Relaxed surfaces of NiW2P4 (R-3m)

Miller indices refer to the conventional cell with roughly a = 3.3 Å, c = 33.0 Å. A slab's termination, or an adsorbate's site, needn't be the most stable one. Unless it was free, the lattice is the bulk crystal's, which may come from another functional.

A (0001) slab (1 Ni, 4 P and 2 W atoms), relaxed in RPBE:
7
Lattice="3.4112 0 0 -1.7056 2.9542 0 0 0 23.1987" pbc="T T F"
P 0 0 7.288
W 1.706 0.985 8.787
P 0 0 10.353
Ni 1.706 0.985 11.599
P 0 1.969 12.846
W 1.706 0.985 14.412
P 0 1.969 15.911

A (0001) slab with H added as an adsorbate (1 H, 3 Ni, 12 P and 6 W atoms), relaxed in RPBE with the first 12 atoms held:
22
Lattice="0 5.9084 0 -5.1168 2.9542 0 0 0 23.1987" pbc="T T F"
P 0 0 6.038
P -1.706 2.954 6.038
P -3.411 5.908 6.038
W -1.706 0.985 7.537
W -3.411 3.939 7.537
W 0 3.939 7.537
P 0 0 9.103
P -1.706 2.954 9.103
P -3.411 5.908 9.103
Ni -1.706 0.985 10.349
Ni -3.411 3.939 10.349
Ni 0 3.939 10.349
P -3.411 1.969 11.585
P -1.706 4.924 11.585
P 0 1.969 11.651
W -3.363 3.911 13.14
W 0 3.994 13.14
W -1.753 6.866 13.14
P 0 1.969 14.558
P -3.411 1.969 14.694
P -1.706 4.924 14.694
H 0 1.969 15.983

A (0001) slab (1 Ni, 4 P and 2 W atoms), relaxed in r2SCAN:
7
Lattice="3.3762 0 0 -1.6881 2.9239 0 0 0 23.1091" pbc="T T F"
P 0 0 7.289
W 1.688 0.975 8.775
P 0 0 10.334
Ni 1.688 0.975 11.555
P 0 1.949 12.775
W 1.688 0.975 14.334
P 0 1.949 15.82

A (0 1 -1 11) slab (6 Ni, 24 P and 12 W atoms), relaxed in r2SCAN:
42
Lattice="3.3762 0 0 1.6881 15.0313 0 0 0 25.4911" pbc="T T F"
P 3.376 11.957 7.248
P 3.376 0.864 7.36
Ni 1.688 2.34 7.716
P 3.376 3.994 7.699
W 3.376 6.409 7.769
W 1.688 13.542 7.942
P 1.688 7.986 7.961
P 1.688 9.747 9.304
W 1.688 4.393 9.566
P 3.376 13.956 9.594
Ni 3.376 0.514 9.726
W 3.376 11.482 9.665
P 1.688 2.013 9.91
P 3.376 6.074 10.024
P 1.688 11.785 11.44
P 3.376 7.672 11.456
W 3.376 2.35 11.661
W 1.688 9.377 11.746
Ni 3.376 13.352 11.773
P 1.688 4.055 11.977
P 1.688 14.952 11.996
P 1.688 5.587 13.514
P 3.376 9.722 13.495
W 1.688 0.265 13.745
Ni 1.688 11.321 13.718
W 3.376 7.292 13.83
P 3.376 1.97 14.035
P 3.376 12.889 14.051
P 3.376 3.568 15.467
P 1.688 7.629 15.581
Ni 3.376 9.128 15.765
W 1.688 13.191 15.826
W 1.688 5.249 15.925
P 1.688 10.717 15.898
P 3.376 14.927 16.187
P 1.688 1.656 17.53
W 3.376 11.132 17.549
W 3.376 3.233 17.723
P 3.376 5.647 17.792
Ni 1.688 7.302 17.775
P 3.376 8.778 18.131
P 1.688 12.716 18.243
